Relaxed structures from a DFT study of PH3 adsorbed on TiN(111), with a full layer of NH in the places of the next N

They can include metastable forms and reference structures, such as a clean host or a free molecule. Learned potentials proposed many of the starting structures, and made any amorphous part.

A slab (H15N48O12PTi48), relaxed in r2SCAN+rVV10 with the first 48 atoms held:
124
Lattice="10.3475 0 0 -5.1737 8.9612 0 0 0 27" pbc="T T F"
O 1.725 0 5
O 6.898 0 5
O -0.862 1.494 5
O 4.311 1.494 5
O 1.725 2.987 5
O 6.898 2.987 5
O -0.862 4.481 5
O 4.311 4.481 5
O -3.449 5.974 5
O 1.725 5.974 5
O -0.862 7.468 5
O 4.311 7.468 5
Ti 3.449 0 5.95
Ti 8.623 0 5.95
Ti 0.862 1.494 5.95
Ti 6.036 1.494 5.95
Ti -1.725 2.987 5.95
Ti 3.449 2.987 5.95
Ti 0.862 4.481 5.95
Ti 6.036 4.481 5.95
Ti -1.725 5.974 5.95
Ti 3.449 5.974 5.95
Ti -4.311 7.468 5.95
Ti 0.862 7.468 5.95
N 0 0 7.17
N 5.174 0 7.17
N 2.587 1.494 7.17
N 7.761 1.494 7.17
N 0 2.987 7.17
N 5.174 2.987 7.17
N -2.587 4.481 7.17
N 2.587 4.481 7.17
N 0 5.974 7.17
N 5.174 5.974 7.17
N -2.587 7.468 7.17
N 2.587 7.468 7.17
Ti 1.725 0 8.389
Ti 6.898 0 8.389
Ti -0.862 1.494 8.389
Ti 4.311 1.494 8.389
Ti 1.725 2.987 8.389
Ti 6.898 2.987 8.389
Ti -0.862 4.481 8.389
Ti 4.311 4.481 8.389
Ti -3.449 5.974 8.389
Ti 1.725 5.974 8.389
Ti -0.862 7.468 8.389
Ti 4.311 7.468 8.389
N 3.449 0 9.611
N 8.623 0 9.611
N 0.862 1.494 9.611
N 6.036 1.494 9.61
N -1.724 2.987 9.611
N 3.449 2.988 9.61
N 0.862 4.481 9.611
N 6.036 4.481 9.611
N -1.725 5.975 9.611
N 3.449 5.974 9.611
N -4.311 7.468 9.611
N 0.862 7.468 9.611
Ti 0.001 0.001 10.836
Ti 5.176 0.002 10.834
Ti 2.587 1.496 10.834
Ti 7.761 1.494 10.833
Ti 0 2.988 10.835
Ti 5.173 2.986 10.833
Ti -2.586 4.482 10.836
Ti 2.587 4.481 10.834
Ti 0.001 5.975 10.836
Ti 5.175 5.976 10.836
Ti -2.587 7.468 10.838
Ti 2.587 7.468 10.835
N 6.898 2.986 12.049
N 4.311 4.48 12.049
N 1.724 0 12.052
N 6.898 0.001 12.052
N -0.862 1.493 12.051
N 4.312 1.495 12.05
N 1.725 2.987 12.052
N -0.862 4.482 12.053
N -3.448 5.976 12.055
N 1.724 5.974 12.051
N -0.862 7.467 12.052
N 4.312 7.469 12.053
Ti 3.453 0.007 13.277
Ti 8.624 0.003 13.284
Ti 0.867 1.496 13.285
Ti 6.039 1.5 13.285
Ti -1.72 2.988 13.28
Ti 3.453 2.993 13.285
Ti 0.865 4.483 13.284
Ti 6.039 4.485 13.28
Ti -1.724 5.976 13.294
Ti 3.448 5.979 13.281
Ti -4.311 7.469 13.293
Ti 0.862 7.473 13.285
N 0.001 0.001 14.359
N 5.173 0.002 14.355
N 2.589 1.494 14.355
N 7.762 1.496 14.356
N 0.001 2.987 14.355
N 5.176 2.99 14.357
N 2.588 4.482 14.356
N 7.761 4.478 14.353
N 0 5.975 14.359
N 5.171 5.973 14.353
N -2.585 7.472 14.354
N 2.586 7.468 14.355
H 5.168 0 15.369
H 10.333 0.002 15.373
H 2.59 1.488 15.369
H 7.753 1.489 15.37
H -0.007 2.978 15.37
H 5.18 2.997 15.371
H 7.736 4.415 15.365
H 2.586 4.471 15.371
H 5.134 5.923 15.365
H 0.011 5.962 15.373
H -2.561 7.515 15.366
H 2.582 7.458 15.37
H -2.139 6.12 17.173
H -3.944 7.118 17.175
P 6.893 5.87 17.644
H -3.174 6.375 18.942

A slab (H15N48O12PTi48), relaxed in r2SCAN+rVV10 with the first 48 atoms held:
124
Lattice="10.3475 0 0 -5.1737 8.9612 0 0 0 27" pbc="T T F"
O 1.725 0 5
O 6.898 0 5
O -0.862 1.494 5
O 4.311 1.494 5
O 1.725 2.987 5
O 6.898 2.987 5
O -0.862 4.481 5
O 4.311 4.481 5
O -3.449 5.974 5
O 1.725 5.974 5
O -0.862 7.468 5
O 4.311 7.468 5
Ti 3.449 0 5.95
Ti 8.623 0 5.95
Ti 0.862 1.494 5.95
Ti 6.036 1.494 5.95
Ti -1.725 2.987 5.95
Ti 3.449 2.987 5.95
Ti 0.862 4.481 5.95
Ti 6.036 4.481 5.95
Ti -1.725 5.974 5.95
Ti 3.449 5.974 5.95
Ti -4.311 7.468 5.95
Ti 0.862 7.468 5.95
N 0 0 7.17
N 5.174 0 7.17
N 2.587 1.494 7.17
N 7.761 1.494 7.17
N 0 2.987 7.17
N 5.174 2.987 7.17
N -2.587 4.481 7.17
N 2.587 4.481 7.17
N 0 5.974 7.17
N 5.174 5.974 7.17
N -2.587 7.468 7.17
N 2.587 7.468 7.17
Ti 1.725 0 8.389
Ti 6.898 0 8.389
Ti -0.862 1.494 8.389
Ti 4.311 1.494 8.389
Ti 1.725 2.987 8.389
Ti 6.898 2.987 8.389
Ti -0.862 4.481 8.389
Ti 4.311 4.481 8.389
Ti -3.449 5.974 8.389
Ti 1.725 5.974 8.389
Ti -0.862 7.468 8.389
Ti 4.311 7.468 8.389
N 3.449 0 9.611
N 8.623 0 9.611
N 0.862 1.493 9.611
N 6.036 1.493 9.61
N -1.724 2.987 9.61
N 3.449 2.987 9.61
N 0.862 4.481 9.61
N 6.036 4.481 9.61
N -1.725 5.975 9.611
N 3.449 5.975 9.611
N -4.311 7.468 9.611
N 0.862 7.468 9.611
Ti 0.001 0 10.838
Ti 5.175 0.001 10.835
Ti 2.588 1.495 10.835
Ti 7.761 1.496 10.834
Ti 0 2.989 10.834
Ti 5.174 2.987 10.833
Ti -2.586 4.481 10.833
Ti 2.587 4.48 10.834
Ti 0 5.976 10.834
Ti 5.174 5.976 10.836
Ti -2.586 7.469 10.836
Ti 2.587 7.469 10.837
N 4.311 4.48 12.049
N 6.898 0.001 12.052
N -0.863 1.495 12.05
N 4.312 1.494 12.052
N 1.725 2.989 12.051
N 6.899 2.987 12.05
N -0.862 4.481 12.051
N -3.449 5.976 12.051
N 1.725 5.974 12.051
N -0.862 7.468 12.051
N 4.313 7.468 12.055
N -3.449 8.96 12.054
Ti 3.449 0.004 13.286
Ti 8.623 0.004 13.286
Ti 0.867 1.501 13.278
Ti 6.037 1.497 13.284
Ti -1.721 2.99 13.286
Ti 3.454 2.993 13.285
Ti 0.866 4.485 13.284
Ti 6.041 4.482 13.276
Ti -1.723 5.975 13.282
Ti 3.452 5.979 13.285
Ti -4.311 7.471 13.297
Ti 0.86 7.471 13.284
N 0 0.005 14.352
N 5.173 0 14.357
N 2.587 1.496 14.355
N 7.762 1.494 14.358
N 0.002 2.987 14.356
N 5.175 2.99 14.355
N -2.587 4.481 14.355
N 2.589 4.482 14.357
N 0 5.975 14.356
N 5.174 5.971 14.353
N -2.586 7.467 14.359
N 2.585 7.469 14.355
H -0.011 0.054 15.364
H 2.583 1.495 15.37
H 7.751 1.492 15.372
H -0.003 2.982 15.37
H 5.175 2.988 15.37
H 2.587 4.472 15.371
H 7.743 4.475 15.369
H 5.176 5.886 15.365
H -0.009 5.961 15.37
H -2.571 7.438 15.372
H 2.561 7.447 15.369
H -0.005 8.955 15.371
H 4.224 7.908 17.171
H -4.079 8.176 17.206
P 5.347 7.209 17.687
H 5.246 7.821 18.966

A slab (H15N48O12PTi48), relaxed in rev-vdW-DF2 with the first 48 atoms held:
124
Lattice="10.362 0 0 -5.181 8.9737 0 0 0 27.0378" pbc="T T F"
O 1.727 0 5.007
O 6.908 0 5.007
O -0.863 1.496 5.007
O 4.317 1.496 5.007
O 1.727 2.991 5.007
O 6.908 2.991 5.007
O -0.863 4.487 5.007
O 4.317 4.487 5.007
O -3.454 5.982 5.007
O 1.727 5.982 5.007
O -0.863 7.479 5.007
O 4.317 7.479 5.007
Ti 3.454 0 5.958
Ti 8.635 0 5.958
Ti 0.863 1.496 5.958
Ti 6.045 1.496 5.958
Ti -1.727 2.991 5.958
Ti 3.454 2.991 5.958
Ti 0.863 4.487 5.958
Ti 6.045 4.487 5.958
Ti -1.727 5.982 5.958
Ti 3.454 5.982 5.958
Ti -4.317 7.479 5.958
Ti 0.863 7.479 5.958
N 0 0 7.18
N 5.181 0 7.18
N 2.591 1.496 7.18
N 7.772 1.496 7.18
N 0 2.991 7.18
N 5.181 2.991 7.18
N -2.591 4.487 7.18
N 2.591 4.487 7.18
N 0 5.982 7.18
N 5.181 5.982 7.18
N -2.591 7.479 7.18
N 2.591 7.479 7.18
Ti 1.727 0 8.401
Ti 6.908 0 8.401
Ti -0.863 1.496 8.401
Ti 4.317 1.496 8.401
Ti 1.727 2.991 8.401
Ti 6.908 2.991 8.401
Ti -0.863 4.487 8.401
Ti 4.317 4.487 8.401
Ti -3.454 5.982 8.401
Ti 1.727 5.982 8.401
Ti -0.863 7.479 8.401
Ti 4.317 7.479 8.401
N 3.454 0 9.624
N 8.636 0 9.624
N 0.864 1.496 9.624
N 6.045 1.496 9.623
N -1.727 2.992 9.624
N 3.454 2.992 9.623
N 0.863 4.487 9.624
N 6.045 4.488 9.624
N -1.727 5.983 9.624
N 3.454 5.983 9.624
N -4.317 7.479 9.624
N 0.864 7.478 9.624
Ti 7.773 1.496 10.85
Ti 5.181 2.991 10.849
Ti 2.591 4.488 10.85
Ti 0.001 0.002 10.852
Ti 5.183 0.002 10.85
Ti 2.591 1.499 10.85
Ti 0 2.993 10.851
Ti -2.589 4.489 10.852
Ti 0.001 5.984 10.852
Ti 5.182 5.985 10.852
Ti -2.59 7.479 10.853
Ti 2.591 7.479 10.851
N 1.726 0.001 12.068
N 6.908 0.001 12.068
N -0.863 1.496 12.067
N 4.319 1.498 12.067
N 1.728 2.992 12.068
N 6.908 2.991 12.065
N -0.863 4.488 12.069
N 4.317 4.487 12.065
N -3.453 5.984 12.07
N 1.727 5.983 12.067
N -0.863 7.478 12.068
N 4.318 7.479 12.068
Ti 3.458 0.006 13.292
Ti 8.636 0.002 13.299
Ti 0.868 1.497 13.3
Ti 6.047 1.501 13.3
Ti -1.723 2.992 13.296
Ti 3.458 2.996 13.3
Ti 0.865 4.489 13.299
Ti 6.046 4.491 13.294
Ti -1.726 5.984 13.308
Ti 3.452 5.987 13.297
Ti -4.317 7.479 13.307
Ti 0.863 7.483 13.3
N 0.001 0.001 14.385
N 5.18 0.002 14.381
N 2.592 1.496 14.381
N 7.772 1.498 14.382
N 0.001 2.991 14.382
N 5.183 2.994 14.382
N 2.592 4.489 14.382
N 7.772 4.485 14.378
N 0 5.984 14.385
N 5.179 5.982 14.379
N -2.589 7.482 14.379
N 2.59 7.479 14.382
H 5.177 0.002 15.405
H 10.35 0.002 15.408
H 2.594 1.493 15.405
H 7.766 1.491 15.406
H -0.005 2.983 15.405
H 5.187 3.001 15.406
H 7.746 4.434 15.4
H 2.589 4.48 15.406
H 5.149 5.935 15.401
H 0.008 5.973 15.409
H -2.563 7.526 15.4
H 2.586 7.47 15.405
H -2.141 6.169 17.318
H -3.945 7.193 17.317
P 6.875 5.899 17.722
H -3.248 6.322 19.068

A slab (H15N48O12PTi48), relaxed in vdW-DF2 with the first 48 atoms held:
124
Lattice="10.6041 0 0 -5.3021 9.1834 0 0 0 27.6696" pbc="T T F"
O 1.768 0 5.124
O 7.069 0 5.124
O -0.883 1.531 5.124
O 4.418 1.531 5.124
O 1.768 3.061 5.124
O 7.069 3.061 5.124
O -0.883 4.592 5.124
O 4.418 4.592 5.124
O -3.535 6.122 5.124
O 1.768 6.122 5.124
O -0.883 7.653 5.124
O 4.418 7.653 5.124
Ti 3.534 0 6.098
Ti 8.837 0 6.098
Ti 0.883 1.531 6.098
Ti 6.186 1.531 6.098
Ti -1.768 3.061 6.098
Ti 3.534 3.061 6.098
Ti 0.883 4.592 6.098
Ti 6.186 4.592 6.098
Ti -1.768 6.122 6.098
Ti 3.534 6.122 6.098
Ti -4.418 7.653 6.098
Ti 0.883 7.653 6.098
N 0 0 7.348
N 5.302 0 7.348
N 2.651 1.531 7.348
N 7.953 1.531 7.348
N 0 3.061 7.348
N 5.302 3.061 7.348
N -2.651 4.592 7.348
N 2.651 4.592 7.348
N 0 6.122 7.348
N 5.302 6.122 7.348
N -2.651 7.653 7.348
N 2.651 7.653 7.348
Ti 1.768 0 8.597
Ti 7.069 0 8.597
Ti -0.883 1.531 8.597
Ti 4.418 1.531 8.597
Ti 1.768 3.061 8.597
Ti 7.069 3.061 8.597
Ti -0.883 4.592 8.597
Ti 4.418 4.592 8.597
Ti -3.535 6.122 8.597
Ti 1.768 6.122 8.597
Ti -0.883 7.653 8.597
Ti 4.418 7.653 8.597
N 3.535 0 9.848
N 8.837 0 9.848
N 0.884 1.531 9.848
N 6.186 1.531 9.847
N -1.767 3.062 9.847
N 3.535 3.062 9.847
N 0.883 4.592 9.848
N 6.186 4.592 9.848
N -1.767 6.123 9.848
N 3.535 6.123 9.847
N -4.418 7.653 9.848
N 0.884 7.653 9.848
Ti 0.001 0.002 11.104
Ti 5.304 0.002 11.102
Ti 2.651 1.534 11.102
Ti 7.954 1.532 11.102
Ti 0 3.062 11.103
Ti 5.302 3.061 11.101
Ti -2.65 4.594 11.104
Ti 2.651 4.593 11.102
Ti 0.001 6.124 11.104
Ti 5.303 6.125 11.104
Ti -2.651 7.654 11.105
Ti 2.651 7.654 11.103
N 1.766 0.001 12.346
N 7.069 0.001 12.346
N -0.883 1.531 12.346
N 4.419 1.532 12.345
N 1.768 3.062 12.346
N 7.069 3.06 12.344
N -0.883 4.593 12.347
N 4.418 4.591 12.344
N -3.534 6.123 12.348
N 1.767 6.123 12.346
N -0.883 7.653 12.346
N 4.419 7.654 12.347
Ti 3.538 0.006 13.606
Ti 8.838 0.002 13.614
Ti 0.888 1.532 13.616
Ti 6.188 1.536 13.616
Ti -1.763 3.062 13.612
Ti 3.538 3.066 13.616
Ti 0.885 4.594 13.614
Ti 6.188 4.595 13.61
Ti -1.767 6.124 13.621
Ti 3.533 6.126 13.612
Ti -4.418 7.654 13.621
Ti 0.883 7.658 13.616
N 0.001 0 14.698
N 5.301 0.001 14.694
N 2.652 1.531 14.694
N 7.953 1.532 14.695
N 0 3.061 14.695
N 5.303 3.063 14.695
N 2.652 4.593 14.695
N 7.953 4.589 14.692
N -0.001 6.123 14.697
N 5.3 6.121 14.691
N -2.649 7.656 14.692
N 2.65 7.653 14.694
H 5.296 0.002 15.714
H 10.597 0.001 15.717
H 2.655 1.527 15.713
H 7.95 1.528 15.714
H -0.003 3.056 15.714
H 5.306 3.07 15.715
H 2.651 4.588 15.714
H 7.938 4.552 15.71
H 0.004 6.117 15.717
H 5.273 6.087 15.71
H 2.648 7.648 15.714
H -2.627 7.694 15.709
H -2.263 6.301 17.71
H -4.03 7.387 17.716
P 6.996 6.09 18.129
H -3.351 6.502 19.468
